Relaxed point defects in BaTe2O6 (Cmcm)

Each is one defect in a periodic cell, named by the atoms that it adds and removes. Nearby atoms may have rearranged, and its site needn't be the most stable one. Unless it was free, the lattice is the bulk crystal's, which may come from another functional.

Cs in place of one Ba atom (Ba7CsO48Te16, charge +1), loosely relaxed in r2SCAN:
72
Lattice="2.7991 -6.435 7.3631 2.7991 -6.435 -7.3631 8.3972 6.435 0" pbc="T T T"
O 4.035 -5.123 -7.004
Te 5.586 -5.343 -5.527
O 5.668 -3.538 -5.524
Ba 8.425 -2.884 -5.524
O 11 -0.654 -5.525
O 4.016 -5.117 -4.064
O 9.631 1.194 -4.103
O 7.089 -5.11 -3.991
Te 5.617 -0.082 -3.693
Te 11.179 -0.072 -3.701
O 4.163 -7.785 -3.448
O 7.099 -7.771 -3.371
O 6.993 -1.364 -3.435
O 9.918 -1.437 -3.303
O 4.337 -1.387 -3.229
O 5.597 -9.362 -1.927
Te 5.599 -7.539 -1.893
O 2.636 -5.801 -1.908
Ba 5.585 -3.621 -1.87
Ba 11.244 -3.628 -1.947
O 5.757 0.606 -1.888
O 8.545 -5.828 -1.801
O 2.8 -2.925 -1.762
O 8.42 -2.943 -1.803
Te 2.802 -1.101 -1.795
Te 8.415 -1.116 -1.813
Ba 8.439 2.814 -1.73
O 3.998 -7.807 -0.527
O 7.115 -7.816 -0.447
O 6.91 -1.381 -0.363
O 9.765 -7.826 -0.278
O 1.35 -1.355 -0.253
O 4.291 -1.327 -0.309
O 9.786 -1.263 -0.223
Te 8.412 -6.522 0.003
Te 2.804 -6.42 -0.023
Te 5.632 0.006 -0.019
Te 8.378 6.37 0.014
O 4.214 -5.139 0.221
O 4.302 1.337 0.308
O 6.971 1.338 0.311
O 12.471 -5.202 0.437
O 7.179 -5.111 0.356
O 9.946 1.414 0.366
O 9.851 -5.202 0.454
Cs 5.626 -9.108 1.841
O 8.346 -7.117 1.837
Te 5.621 -5.369 1.84
Te 11.171 -4.934 1.836
O 5.602 -3.545 1.833
O 11.054 -3.162 1.829
Ba 2.853 -2.838 1.839
Ba 8.215 -2.701 1.841
O 5.709 -0.591 1.836
O 11.376 -0.503 1.838
Te 8.446 1.106 1.837
O 8.406 2.932 1.834
O 9.807 -5.159 3.188
O 7.156 -5.123 3.334
O 9.942 1.414 3.313
O 4.207 -5.126 3.447
O 6.962 1.344 3.358
Te 2.803 -6.417 3.698
Te 5.631 0.005 3.691
O 9.79 -1.263 3.904
O 6.917 -1.376 4.031
O 4.005 -7.798 4.196
O 8.426 -2.943 5.474
Te 8.411 -1.117 5.488
O 2.625 -5.804 5.582
Ba 5.585 -3.619 5.551
O 9.898 -1.418 6.996

Cs in place of one Ba atom (Ba7CsO48Te16, atomic moments summing to 0.8 μB), loosely relaxed in r2SCAN:
72
Lattice="2.7991 -6.435 7.3631 2.7991 -6.435 -7.3631 8.3972 6.435 0" pbc="T T T"
O 4.1 -5.122 -7.041
Te 5.597 -5.348 -5.53
O 5.69 -3.538 -5.528
Ba 8.428 -2.866 -5.531
O 11.036 -0.603 -5.529
O 4.093 -5.119 -4.022
O 7.107 -5.11 -4.017
O 9.745 1.264 -4.011
Te 5.603 -0.049 -3.688
Te 11.18 -0.027 -3.693
O 4.14 -7.782 -3.429
O 6.985 -1.346 -3.434
O 9.913 -1.408 -3.312
O 4.345 -1.386 -3.22
O 5.599 -9.359 -1.94
Te 5.598 -7.534 -1.905
O 2.694 -5.812 -1.872
Ba 5.582 -3.625 -1.874
Ba 11.226 -3.623 -1.908
O 5.702 0.596 -1.861
O 8.5 -5.837 -1.836
O 2.801 -2.924 -1.757
O 8.41 -2.939 -1.843
Te 2.802 -1.098 -1.789
Te 8.409 -1.111 -1.845
Ba 8.43 2.814 -1.794
O 4.033 -7.806 -0.499
O 7.134 -7.816 -0.469
O 6.905 -1.393 -0.38
O 9.772 -7.79 -0.273
O 1.337 -1.348 -0.273
O 4.274 -1.333 -0.282
O 9.81 -1.305 -0.265
Te 8.402 -6.485 -0.01
Te 2.802 -6.439 -0.019
Te 5.631 -0.009 -0.013
Te 8.381 6.411 -0.001
O 12.558 -5.156 0.323
O 4.176 -5.13 0.265
O 7.101 -5.117 0.312
O 4.317 1.333 0.327
O 6.975 1.326 0.306
O 9.735 -5.124 0.376
O 9.924 1.379 0.359
Cs 5.617 -9.124 1.835
O 8.313 -7.072 1.833
Te 5.608 -5.375 1.835
Te 11.174 -5.166 1.832
O 5.603 -3.545 1.831
O 11.082 -3.371 1.835
Ba 2.826 -2.848 1.837
Ba 8.296 -2.765 1.831
O 5.744 -0.606 1.833
O 11.315 -0.571 1.834
Te 8.431 1.083 1.833
O 8.407 2.914 1.835
O 9.719 -5.113 3.277
O 9.915 1.374 3.319
O 4.165 -5.115 3.391
O 7.088 -5.126 3.363
O 6.965 1.331 3.354
Te 2.803 -6.437 3.687
Te 5.63 -0.009 3.679
O 9.821 -1.311 3.942
O 6.913 -1.387 4.041
O 4.282 -1.341 3.957
O 4.043 -7.797 4.159
O 2.699 -5.814 5.541
Ba 5.583 -3.622 5.542
O 8.412 -2.939 5.512
Te 8.409 -1.111 5.51
O 9.907 -1.399 6.986

Cs in place of one Ba atom (Ba15CsO96Te32, charge -1), loosely relaxed in r2SCAN:
144
Lattice="11.1962 0 -7.3631 11.1962 0 7.3631 0 -12.87 -7.3631" pbc="T T T"
O 9.827 -11.579 -11.339
O 12.556 -11.578 -11.34
O 9.664 -7.759 -10.617
O 12.721 -7.763 -10.612
O 5.595 -12.295 -9.203
O 11.194 -12.279 -9.2
O 16.79 -12.296 -9.203
Ba 8.412 -10.036 -9.24
Ba 13.971 -10.037 -9.239
Te 11.191 -7.498 -9.18
Ba 11.191 -3.61 -9.199
O 11.191 -9.326 -9.144
O 7.072 -7.77 -7.7
O 12.663 -7.75 -7.663
O 15.31 -7.773 -7.701
O 9.718 -7.75 -7.664
Te 8.385 -6.414 -7.364
Te 13.998 -6.416 -7.364
Te 11.191 -0.011 -7.363
O 1.36 -11.58 -7.068
O 21.025 -11.578 -7.066
O 4.285 -11.55 -7.043
O 6.928 -11.54 -7.035
O 9.871 -11.526 -7.03
O 12.513 -11.526 -7.03
O 15.457 -11.54 -7.035
O 18.1 -11.55 -7.043
O 7.062 -5.065 -7.025
O 9.707 -5.062 -7.024
O 12.677 -5.062 -7.024
O 15.321 -5.067 -7.024
Te 2.798 -11.792 -5.522
Te 8.393 -11.786 -5.521
Te 13.992 -11.786 -5.521
Te 19.588 -11.791 -5.522
O 2.893 -9.977 -5.523
O 8.395 -9.957 -5.521
O 13.988 -9.957 -5.521
O 19.492 -9.976 -5.522
Ba 5.603 -9.272 -5.522
Ba 11.192 -9.258 -5.521
Ba 16.783 -9.271 -5.522
O 2.772 -7.01 -5.521
O 8.365 -7.009 -5.521
O 14.019 -7.01 -5.521
O 19.595 -7.009 -5.521
Te 5.589 -5.324 -5.521
Te 11.192 -5.325 -5.521
Te 16.794 -5.325 -5.521
O 5.59 -3.497 -5.521
O 11.192 -3.497 -5.52
O 16.793 -3.497 -5.521
Ba 8.389 -2.82 -5.522
Ba 13.995 -2.82 -5.521
O 11.192 -0.608 -5.521
O 4.284 -11.549 -4
O 6.927 -11.54 -4.008
O 9.871 -11.526 -4.013
O 12.513 -11.526 -4.012
O 15.457 -11.539 -4.007
O 18.1 -11.548 -4.001
O 4.114 -5.061 -4.018
O 7.062 -5.066 -4.018
O 9.707 -5.062 -4.018
O 12.677 -5.062 -4.018
O 15.321 -5.066 -4.018
O 18.265 -5.06 -4.014
Te 2.802 -6.417 -3.673
Te 8.385 -6.415 -3.679
Te 13.999 -6.415 -3.678
Te 19.578 -6.415 -3.673
Te 5.589 -0.018 -3.681
Te 11.193 -0.011 -3.68
Te 16.796 -0.018 -3.681
O 4.142 -7.758 -3.373
O 18.242 -7.759 -3.367
O 9.719 -7.75 -3.378
O 12.665 -7.75 -3.379
O 6.913 -1.373 -3.35
O 7.072 -7.77 -3.342
O 15.311 -7.772 -3.341
O 4.268 -1.366 -3.344
O 9.882 -1.379 -3.339
O 12.505 -1.379 -3.341
O 15.472 -1.373 -3.349
O 18.116 -1.367 -3.344
O 11.191 -9.326 -1.898
Te 11.192 -7.498 -1.863
Te 8.396 -1.105 -1.85
O 11.19 -12.279 -1.842
Ba 8.413 -10.036 -1.803
Ba 13.971 -10.036 -1.804
O 5.593 -9.344 -1.841
O 16.789 -9.343 -1.838
Te 5.593 -7.515 -1.841
Te 16.789 -7.515 -1.839
O 2.836 -5.798 -1.833
O 8.354 -5.797 -1.847
O 14.033 -5.797 -1.846
O 19.55 -5.797 -1.832
Ba 5.593 -3.618 -1.839
Ba 11.192 -3.609 -1.843
Ba 16.79 -3.617 -1.84
O 2.793 -2.932 -1.843
O 8.395 -2.932 -1.838
O 13.989 -2.933 -1.837
O 19.591 -2.932 -1.843
Te 2.792 -1.105 -1.83
Te 13.988 -1.105 -1.849
Te 19.592 -1.105 -1.83
O 9.665 -7.759 -0.426
O 12.721 -7.763 -0.43
O 7.046 -7.758 -0.312
O 15.339 -7.758 -0.306
O 1.307 -1.379 -0.34
O 4.276 -1.373 -0.33
O 6.92 -1.368 -0.336
O 9.868 -1.353 -0.33
O 12.516 -1.354 -0.33
O 15.464 -1.367 -0.336
O 18.108 -1.373 -0.33
O 21.076 -1.379 -0.339
Te 8.384 -6.415 -0.006
Te 13.998 -6.416 -0.006
Te 5.601 -0.019 0.001
Te 11.192 -0.005 0.001
Te 16.784 -0.019 0.001
O 7.069 -5.06 0.335
O 9.716 -5.076 0.324
O 12.665 -5.077 0.321
O 15.311 -5.06 0.339
Cs 11.192 -9.155 1.843
Te 11.192 -5.337 1.843
O 11.193 -3.508 1.844
Ba 8.392 -2.816 1.842
Ba 13.992 -2.815 1.842
O 5.61 -0.621 1.841
O 11.192 -0.608 1.842
O 16.773 -0.62 1.842
O 9.715 -5.076 3.361
O 12.665 -5.078 3.365
Te 11.192 -0.005 3.683
O 9.867 -1.353 4.013
O 12.516 -1.353 4.013

V in place of one Te atom (Ba8O48Te15V, charge -1), loosely relaxed in r2SCAN:
72
Lattice="2.7991 -6.435 7.3631 2.7991 -6.435 -7.3631 8.3972 6.435 0" pbc="T T T"
O 4.139 -5.124 -7.042
Te 5.519 -5.361 -5.616
O 11.232 -0.516 -5.566
O 5.601 -3.526 -5.519
Ba 8.359 -2.844 -5.511
O 4.124 -5.095 -4.022
O 7.09 -5.102 -4.026
O 9.874 1.336 -4.015
Te 8.395 -6.432 -3.681
Te 5.597 -0.002 -3.682
Te 11.203 -0.022 -3.719
O 4.132 -7.808 -3.37
O 6.936 -1.355 -3.359
O 9.879 -1.368 -3.378
O 7.07 -7.797 -3.345
O 4.295 -1.347 -3.342
Te 5.602 -7.527 -1.855
O 2.816 -5.872 -1.858
Ba 5.572 -3.608 -1.917
O 2.798 -2.92 -1.852
O 8.412 -2.925 -1.851
Te 8.398 -1.096 -1.854
O 5.593 -9.357 -1.81
O 8.378 -5.831 -1.836
Ba 11.21 -3.635 -1.798
Te 2.731 -1.086 -1.791
O 5.619 0.599 -1.837
Ba 8.39 2.848 -1.816
O 6.915 -1.36 -0.355
O 1.326 -1.311 -0.352
O 4.121 -7.786 -0.315
O 7.074 -7.777 -0.339
O 9.716 -7.793 -0.319
O 4.261 -1.351 -0.307
O 9.873 -1.354 -0.323
Te 8.4 -6.431 0.001
Te 5.595 -0.011 -0.002
Te 11.194 0 0.001
V 8.383 6.413 -0.001
O 4.12 -5.083 0.322
O 9.736 -5.091 0.306
O 4.276 1.348 0.312
O 6.917 1.34 0.341
O 9.872 1.354 0.312
O 7.084 -5.08 0.353
O 12.688 -5.135 0.36
Ba 5.606 -9.293 1.806
O 8.388 -7.041 1.835
Te 11.26 -5.355 1.792
O 5.588 -3.513 1.844
O 11.198 -3.52 1.841
Ba 2.789 -2.803 1.794
O 5.634 -0.611 1.838
O 8.399 2.924 1.807
Te 5.596 -5.342 1.852
Ba 8.414 -2.831 1.892
O 11.173 -0.562 1.859
Te 8.393 1.094 1.853
O 9.702 -5.092 3.336
O 6.934 1.358 3.349
O 4.118 -5.069 3.371
O 7.06 -5.085 3.356
O 9.863 1.376 3.375
Te 2.791 -6.411 3.721
O 4.112 -7.777 4.016
O 6.916 -1.332 4.028
O 9.859 -1.336 4.018
Ba 5.591 -3.616 5.533
O 8.399 -2.914 5.522
O 2.789 -5.915 5.565
Te 8.439 -1.081 5.576
O 9.878 -1.296 7.024

V in place of one Te atom (Ba8O48Te15V, charge +1), loosely relaxed in r2SCAN:
72
Lattice="2.7991 -6.435 7.3631 2.7991 -6.435 -7.3631 8.3972 6.435 0" pbc="T T T"
O 4.106 -5.073 -7.016
Te 5.601 -5.342 -5.522
O 5.594 -3.515 -5.521
Ba 8.376 -2.812 -5.523
O 11.174 -0.589 -5.523
O 4.106 -5.072 -4.028
O 7.089 -5.061 -4.025
O 9.839 1.324 -3.979
Te 2.802 -6.43 -3.667
Te 8.39 -6.426 -3.67
O 4.131 -7.78 -3.375
O 7.057 -7.774 -3.388
O 4.283 -1.437 -3.339
O 9.895 -1.351 -3.311
O 6.921 -1.335 -3.338
O 5.607 -9.384 -1.9
Ba 5.61 -3.64 -1.927
Ba 11.186 -3.608 -1.853
O 5.457 0.606 -1.888
Te 5.604 -7.556 -1.849
O 2.932 -5.829 -1.797
O 8.251 -5.828 -1.793
O 2.805 -2.95 -1.78
O 8.392 -2.912 -1.827
Te 2.806 -1.121 -1.832
Te 8.387 -1.081 -1.836
Ba 8.388 2.831 -1.827
O 9.712 -7.777 -0.351
O 6.887 -1.354 -0.366
O 4.118 -7.864 -0.337
O 7.072 -7.86 -0.331
O 1.329 -1.347 -0.31
O 4.252 -1.337 -0.286
O 9.872 -1.33 -0.338
Te 2.853 -6.479 0.029
Te 8.346 -6.484 0.035
Te 5.588 0.009 -0.012
O 12.636 -5.11 0.296
O 6.957 1.33 0.281
O 4.29 1.376 0.345
O 9.621 -5.087 0.369
O 9.987 1.356 0.382
O 4.302 -5.273 0.505
O 6.917 -5.259 0.516
Ba 5.594 -9.288 1.844
O 8.471 -7.147 1.84
Te 11.157 -5.374 1.841
V 5.603 -4.967 1.84
O 11.189 -3.548 1.845
O 5.608 -3.348 1.841
Ba 2.629 -2.743 1.844
Ba 8.6 -2.729 1.838
O 11.114 -0.713 1.84
O 5.649 -0.551 1.841
Te 8.422 1.08 1.84
O 8.396 2.905 1.835
O 4.278 -5.252 3.161
O 6.893 -5.279 3.18
O 9.606 -5.083 3.301
O 9.971 1.35 3.311
O 6.958 1.332 3.401
Te 8.343 -6.486 3.647
Te 2.852 -6.476 3.651
O 4.127 -7.854 4.01
O 6.892 -1.351 4.044
O 9.88 -1.335 4.024
O 2.938 -5.828 5.478
O 8.392 -2.913 5.508
Te 8.389 -1.082 5.517
Ba 5.609 -3.641 5.607
O 9.893 -1.348 6.994
Te 2.802 -6.429 7.348

V in place of one Te atom (Ba8O48Te15V, atomic moments summing to 0.9 μB), loosely relaxed in r2SCAN:
72
Lattice="2.7991 -6.435 7.3631 2.7991 -6.435 -7.3631 8.3972 6.435 0" pbc="T T T"
O 4.11 -5.077 -7.021
Te 5.597 -5.33 -5.522
O 5.589 -3.507 -5.522
Ba 8.364 -2.813 -5.523
O 11.16 -0.585 -5.52
O 4.107 -5.076 -4.021
O 7.085 -5.056 -4.024
O 9.839 1.332 -3.977
Te 8.395 -6.415 -3.67
Te 11.191 0.006 -3.669
O 4.121 -7.777 -3.377
O 7.061 -7.762 -3.397
O 4.295 -1.459 -3.316
O 6.926 -1.331 -3.339
O 9.878 -1.349 -3.324
O 5.608 -9.397 -1.934
Ba 11.183 -3.604 -1.853
O 5.504 0.605 -1.878
Te 5.605 -7.573 -1.839
O 2.883 -5.838 -1.808
O 8.288 -5.832 -1.807
Ba 5.616 -3.669 -1.813
O 2.805 -2.964 -1.751
O 8.391 -2.909 -1.817
Te 2.812 -1.14 -1.842
Te 8.385 -1.078 -1.839
Ba 8.386 2.833 -1.826
O 4.112 -7.883 -0.354
O 7.075 -7.877 -0.35
O 9.712 -7.775 -0.354
O 6.9 -1.344 -0.355
O 1.324 -1.345 -0.303
O 4.261 -1.325 -0.282
O 9.874 -1.327 -0.339
Te 2.857 -6.472 0.028
Te 8.343 -6.476 0.027
Te 5.596 0.021 -0.015
O 12.641 -5.105 0.295
O 6.957 1.346 0.279
O 4.288 1.38 0.341
O 4.284 -5.285 0.423
O 6.945 -5.261 0.435
O 9.651 -5.096 0.364
O 9.964 1.354 0.383
Ba 5.599 -9.307 1.844
O 8.461 -7.149 1.84
Te 11.152 -5.362 1.84
V 5.606 -4.928 1.841
O 11.187 -3.536 1.839
O 5.615 -3.294 1.844
Ba 8.56 -2.746 1.829
O 11.117 -0.714 1.84
O 5.665 -0.525 1.839
Te 8.432 1.093 1.841
O 8.402 2.918 1.84
Ba 2.683 -2.775 1.854
O 4.245 -5.248 3.24
O 6.906 -5.301 3.266
O 9.625 -5.085 3.297
O 9.938 1.342 3.321
O 6.956 1.346 3.403
Te 2.854 -6.468 3.653
Te 8.34 -6.482 3.653
O 4.126 -7.868 4.021
O 6.902 -1.344 4.034
O 9.883 -1.338 4.026
O 2.898 -5.843 5.493
Ba 5.608 -3.669 5.496
O 8.39 -2.915 5.5
Te 8.385 -1.085 5.518
O 9.879 -1.351 7.006
Te 11.193 0.003 7.353

V in place of one Te atom (Ba8O48Te15V, charge -2, atomic moments summing to 0.9 μB), loosely relaxed in r2SCAN:
72
Lattice="2.7991 -6.435 7.3631 2.7991 -6.435 -7.3631 8.3972 6.435 0" pbc="T T T"
O 4.162 -5.102 -7.026
Te 5.52 -5.338 -5.616
O 5.616 -3.509 -5.49
Ba 8.389 -2.84 -5.519
O 11.253 -0.594 -5.518
O 4.136 -5.108 -4.014
O 7.11 -5.092 -4.013
O 9.881 1.328 -4.008
Te 5.599 -0.003 -3.682
Te 11.208 -0.041 -3.723
O 7.043 -7.785 -3.352
O 4.319 -1.359 -3.362
O 9.878 -1.381 -3.351
O 6.958 -1.346 -3.363
O 4.141 -7.823 -3.331
Te 5.603 -7.528 -1.851
O 2.828 -5.884 -1.858
Ba 5.571 -3.595 -1.941
O 2.816 -2.941 -1.896
Te 8.408 -1.113 -1.852
O 5.612 -9.357 -1.785
O 8.383 -5.838 -1.835
Ba 11.256 -3.64 -1.779
O 8.405 -2.939 -1.838
Te 2.71 -1.111 -1.784
O 5.607 0.585 -1.834
Ba 8.381 2.852 -1.834
O 1.362 -1.353 -0.369
O 6.908 -1.362 -0.351
O 4.134 -7.78 -0.297
O 7.086 -7.769 -0.334
O 9.727 -7.789 -0.307
O 4.251 -1.358 -0.301
O 9.882 -1.363 -0.319
Te 2.799 -6.436 -0.001
Te 8.412 -6.422 0.003
Te 5.583 -0.018 -0.005
V 8.39 6.425 -0.004
O 4.114 -5.075 0.317
O 9.745 -5.082 0.298
O 4.266 1.348 0.3
O 6.906 1.332 0.334
O 9.86 1.342 0.292
O 7.09 -5.075 0.351
O 12.639 -5.081 0.372
Ba 5.608 -9.294 1.819
O 8.395 -7.026 1.832
Te 11.285 -5.328 1.78
O 5.591 -3.499 1.837
Ba 2.737 -2.799 1.775
O 5.618 -0.602 1.834
Te 8.391 1.091 1.848
O 8.383 2.92 1.782
Te 5.586 -5.325 1.85
O 11.176 -3.498 1.895
Ba 8.422 -2.846 1.925
O 11.168 -0.555 1.855
O 4.12 -5.061 3.35
O 9.855 1.385 3.329
O 7.037 -5.096 3.361
O 9.677 -5.082 3.359
O 6.956 1.345 3.352
Te 2.786 -6.398 3.719
Te 5.597 0 3.681
O 4.109 -7.77 4.008
O 6.888 -1.345 4.014
O 9.854 -1.328 4.009
O 2.747 -5.846 5.516
Ba 5.593 -3.604 5.519
O 8.383 -2.929 5.494
Te 8.46 -1.099 5.6
O 9.833 -1.32 7.023

Sb in place of one Te atom (Ba8O48SbTe15, charge -1), loosely relaxed in r2SCAN:
72
Lattice="2.7991 -6.435 7.3631 2.7991 -6.435 -7.3631 8.3972 6.435 0" pbc="T T T"
O 4.171 -5.051 -7.017
Te 5.572 -5.339 -5.556
O 5.623 -3.508 -5.465
Ba 8.406 -2.82 -5.518
O 11.213 -0.633 -5.487
O 4.123 -5.101 -4.008
O 7.093 -5.09 -4.003
O 9.875 1.331 -4.003
Te 5.597 -0.002 -3.683
Te 11.201 -0.023 -3.688
O 4.296 -1.352 -3.359
O 4.127 -7.805 -3.32
O 7.063 -7.786 -3.346
O 9.877 -1.37 -3.324
O 6.935 -1.347 -3.35
Ba 5.593 -3.611 -1.895
O 2.823 -2.929 -1.904
Ba 8.384 2.826 -1.859
O 5.607 -9.352 -1.815
Te 5.602 -7.522 -1.838
O 2.804 -5.849 -1.843
O 8.406 -5.839 -1.838
Ba 11.217 -3.63 -1.819
O 8.394 -2.924 -1.829
Te 2.763 -1.099 -1.821
Te 8.399 -1.095 -1.837
O 5.592 0.596 -1.839
O 1.354 -1.401 -0.368
O 4.122 -7.788 -0.32
O 7.08 -7.781 -0.327
O 9.72 -7.798 -0.326
O 4.26 -1.352 -0.323
O 6.905 -1.355 -0.338
O 9.875 -1.356 -0.322
Te 8.407 -6.435 -0.001
Sb 0.001 -0.002 -0.002
Te 5.587 -0.004 -0.002
Te 11.196 -0.002 -0.002
O 4.119 -5.083 0.319
O 7.089 -5.083 0.334
O 9.734 -5.087 0.319
O 6.914 1.341 0.325
O 9.872 1.349 0.319
O 4.275 1.36 0.324
O 12.643 -5.04 0.366
O 8.404 -7.034 1.836
Te 5.595 -5.343 1.832
Te 11.231 -5.34 1.818
O 5.6 -3.514 1.824
Ba 2.773 -2.806 1.817
O 5.591 -0.601 1.835
O 11.188 -0.59 1.84
Te 8.393 1.084 1.836
O 8.388 2.914 1.813
Ba 5.607 -9.266 1.859
O 11.172 -3.51 1.899
Ba 8.399 -2.829 1.89
O 4.116 -5.068 3.318
O 7.059 -5.091 3.347
O 6.932 1.347 3.343
O 9.867 1.367 3.32
O 9.699 -5.087 3.356
Te 2.795 -6.415 3.685
Te 5.598 -0.003 3.68
O 4.118 -7.771 3.998
O 6.904 -1.349 4
O 9.871 -1.335 4.006
O 2.793 -5.805 5.483
Ba 5.584 -3.619 5.513
O 8.372 -2.931 5.464
Te 8.422 -1.101 5.552
O 9.826 -1.388 7.012

Sb in place of one Te atom (Ba8O48SbTe15, charge +1), loosely relaxed in r2SCAN:
72
Lattice="2.7991 -6.435 7.3631 2.7991 -6.435 -7.3631 8.3972 6.435 0" pbc="T T T"
O 4.097 -5.084 -7.015
Te 5.612 -5.326 -5.524
O 5.58 -3.503 -5.522
Ba 8.433 -2.824 -5.523
O 11.117 -0.602 -5.522
O 4.093 -5.081 -4.033
O 7.095 -5.038 -4.018
O 9.829 1.311 -3.973
Te 8.399 -6.404 -3.672
Te 5.569 -0.072 -3.7
Te 11.19 -0.007 -3.673
O 4.142 -7.776 -3.399
O 7.049 -7.735 -3.399
O 6.942 -1.359 -3.37
O 4.288 -1.431 -3.313
O 9.909 -1.381 -3.298
O 5.617 -9.378 -1.93
Te 5.6 -7.55 -1.882
Ba 5.609 -3.628 -1.907
Ba 11.195 -3.635 -1.854
O 5.513 0.607 -1.885
O 2.873 -5.854 -1.804
O 8.309 -5.83 -1.798
O 2.815 -2.945 -1.751
O 8.385 -2.929 -1.818
Te 2.804 -1.117 -1.799
Te 8.39 -1.1 -1.835
Ba 8.399 2.803 -1.826
O 4.097 -7.885 -0.373
O 7.071 -7.848 -0.353
O 6.881 -1.342 -0.381
O 9.728 -7.801 -0.321
O 9.838 -1.359 -0.295
O 1.337 -1.344 -0.288
O 4.242 -1.294 -0.274
Te 8.369 -6.503 0.02
Te 11.224 -0.082 0.016
Te 5.601 0.031 -0.011
O 12.633 -5.116 0.296
O 6.974 1.347 0.272
O 4.301 1.401 0.339
O 4.275 -5.259 0.391
O 6.971 -5.197 0.42
O 9.637 -5.115 0.374
O 9.985 1.324 0.392
Ba 5.573 -9.319 1.842
O 8.335 -7.132 1.841
Te 11.155 -5.378 1.841
Sb 5.599 -4.989 1.841
O 11.174 -3.554 1.844
O 5.589 -3.151 1.84
Ba 2.709 -2.724 1.843
Ba 8.478 -2.743 1.84
O 11.262 -0.716 1.84
O 5.684 -0.493 1.84
Te 8.426 1.079 1.842
O 8.429 2.904 1.836
O 4.239 -5.223 3.268
O 6.935 -5.232 3.283
O 9.616 -5.107 3.293
O 9.964 1.316 3.306
O 6.968 1.356 3.402
Te 11.224 -0.078 3.663
O 4.112 -7.869 4.041
O 9.85 -1.365 3.987
O 6.89 -1.336 4.054
O 2.878 -5.856 5.486
O 8.384 -2.93 5.5
Te 8.389 -1.103 5.517
Ba 5.603 -3.623 5.588
O 9.902 -1.376 6.986
Te 11.189 -0.007 7.355

Sb in place of one Te atom (Ba8O48SbTe15, charge +3), loosely relaxed in r2SCAN:
72
Lattice="2.7991 -6.435 7.3631 2.7991 -6.435 -7.3631 8.3972 6.435 0" pbc="T T T"
O 4.121 -5.088 -7.046
Te 5.513 -5.335 -5.609
O 5.603 -3.518 -5.475
Ba 8.385 -2.884 -5.538
O 11.25 -0.725 -5.442
O 3.91 -5.01 -4.123
O 9.554 1.09 -4.019
O 7.002 -5.144 -3.886
Te 8.397 -6.373 -3.654
Te 5.607 -0.07 -3.709
Te 11.189 -0.029 -3.691
O 7.037 -1.291 -3.452
O 4.415 -7.581 -3.308
O 4.324 -1.396 -3.343
O 10.067 -1.469 -3.211
O 7.049 -7.778 -3.086
O 2.752 -5.767 -1.898
Ba 11.064 -3.77 -1.909
Ba 5.592 -3.562 -1.883
O 2.809 -2.955 -1.909
O 5.715 0.592 -1.891
O 5.588 -9.721 -1.803
Te 5.599 -7.942 -1.84
O 8.545 -5.748 -1.785
O 8.407 -2.926 -1.809
Te 2.734 -1.131 -1.815
Te 8.443 -1.106 -1.793
Ba 8.365 2.833 -1.699
O 4.158 -7.76 -0.569
O 9.529 -7.898 -0.407
O 6.782 -7.545 -0.374
O 1.345 -1.443 -0.357
O 4.294 -1.371 -0.363
O 6.946 -1.332 -0.305
O 9.931 -1.315 -0.297
Te 2.818 -6.364 -0.037
Te 8.41 -6.44 0.001
Te 5.582 -0.009 -0.005
Sb 8.383 6.361 0.027
O 4.226 -5.104 0.204
O 4.222 1.326 0.281
O 9.906 1.401 0.315
O 10.016 -5.324 0.396
O 7.277 -4.996 0.42
O 6.869 1.35 0.357
O 12.618 -5.094 0.613
Ba 2.811 -2.824 1.708
O 8.299 -7.133 1.793
O 3.022 -6.945 1.785
Te 8.419 1.113 1.824
O 8.388 2.937 1.778
Te 5.608 -5.328 1.866
Te 11.203 -4.924 1.862
O 5.59 -3.508 1.854
O 11.181 -3.143 1.885
Ba 8.222 -2.682 1.904
O 5.472 -0.592 1.878
Ba 5.738 -9.132 1.967
O 9.733 -5.103 3.104
O 9.929 1.407 3.247
O 7.133 -5.113 3.344
O 6.92 1.382 3.327
O 4.2 -5.12 3.409
Te 2.79 -6.413 3.685
O 9.778 -1.276 3.908
O 6.835 -1.336 3.997
O 4.047 -7.806 4.064
O 8.391 -2.947 5.428
O 2.571 -5.892 5.522
Ba 5.759 -3.753 5.464
Te 8.422 -1.126 5.517
O 9.742 -1.384 7.084
